Relaxed point defects in NaTa7Nb2C9 (P2/m)

Each is one defect in a periodic cell, named by the atoms that it adds and removes. Nearby atoms may have rearranged, and its site needn't be the most stable one. Unless it was free, the lattice is the bulk crystal's, which may come from another functional.

One interstitial He atom (C36HeNa4Nb8Ta28), relaxed in r2SCAN with the lattice free:
77
Lattice="-7.1527 0 -7.1406 7.1658 0 -7.1286 -0.0065 -8.8554 7.1346" pbc="T T T"
C 0.738 -0.002 -12.028
Ta -1.391 -0.019 -11.538
C 3.588 -0.001 -10.696
C 1.455 -2.209 -9.943
C -0.721 -4.426 -9.369
Nb -0.781 -2.215 -9.419
C -2.845 -2.21 -8.555
Ta 4.432 -0.021 -8.544
C 2.245 -4.425 -7.852
Ta 2.296 -2.216 -7.911
C -4.914 -0.003 -7.858
Na 0.005 -4.422 -7.131
Na 0.005 -0.177 -7.132
Ta -2.254 -6.642 -6.356
C -2.235 -4.425 -6.412
Ta -2.286 -2.217 -6.352
C 4.925 -0.003 -6.406
Ta 4.874 -2.211 -6.346
C 2.826 -6.642 -5.701
Ta -4.404 -4.431 -5.718
Ta 2.738 -4.407 -5.714
C -4.305 -2.218 -5.714
C 2.855 -2.209 -5.708
Ta -4.421 -0.021 -5.72
Nb 0.784 -6.642 -4.872
C 0.732 -4.426 -4.894
Nb -6.368 -2.212 -4.85
Nb 0.791 -2.215 -4.844
Ta -1.398 -4.409 -4.403
Ta 5.761 -4.432 -4.384
C -1.451 -6.642 -4.337
C -1.445 -2.209 -4.321
C 5.715 -2.218 -4.315
Ta -3.578 -6.642 -3.567
Ta 3.581 -6.642 -3.561
C -3.578 -4.427 -3.567
C 3.581 -4.427 -3.561
Ta -3.578 -2.213 -3.567
Ta 3.581 -2.214 -3.561
C 3.581 -0.001 -3.561
C -5.705 -6.642 -2.796
C 1.45 -6.642 -2.81
C 1.448 -2.218 -2.808
Ta 1.402 -8.851 -2.739
Ta -5.758 -4.409 -2.732
Ta 1.402 -4.433 -2.739
Ta 1.402 -0.019 -2.726
Nb -0.811 -6.642 -2.375
Nb 6.379 -6.642 -2.251
Nb -0.788 -2.213 -2.285
C -0.727 -8.837 -2.228
C -0.727 -4.446 -2.228
C -0.728 -0.002 -2.235
Ta -2.751 -8.852 -1.417
C -2.855 -6.642 -1.42
C 4.336 -6.642 -1.422
Ta -2.751 -4.431 -1.417
Ta 4.425 -4.407 -1.409
C -2.851 -2.218 -1.42
Ta -4.9 -6.642 -0.779
Ta 2.388 -6.642 -0.801
Ta 2.289 -2.211 -0.777
C 2.237 -8.836 -0.715
C 2.237 -4.447 -0.715
He -0.006 -6.642 0.007
Na -0.001 -4.251 0.003
Na -0.001 -0.005 0.003
C -2.239 -8.836 0.721
C -2.239 -4.447 0.721
Ta -2.392 -6.642 0.808
Ta 2.749 -8.852 1.423
C 2.854 -6.642 1.426
C 0.724 -8.836 2.234
C 0.724 -4.447 2.234
Nb 0.809 -6.642 2.381
Ta -1.405 -8.851 2.745
C -1.453 -6.642 2.816
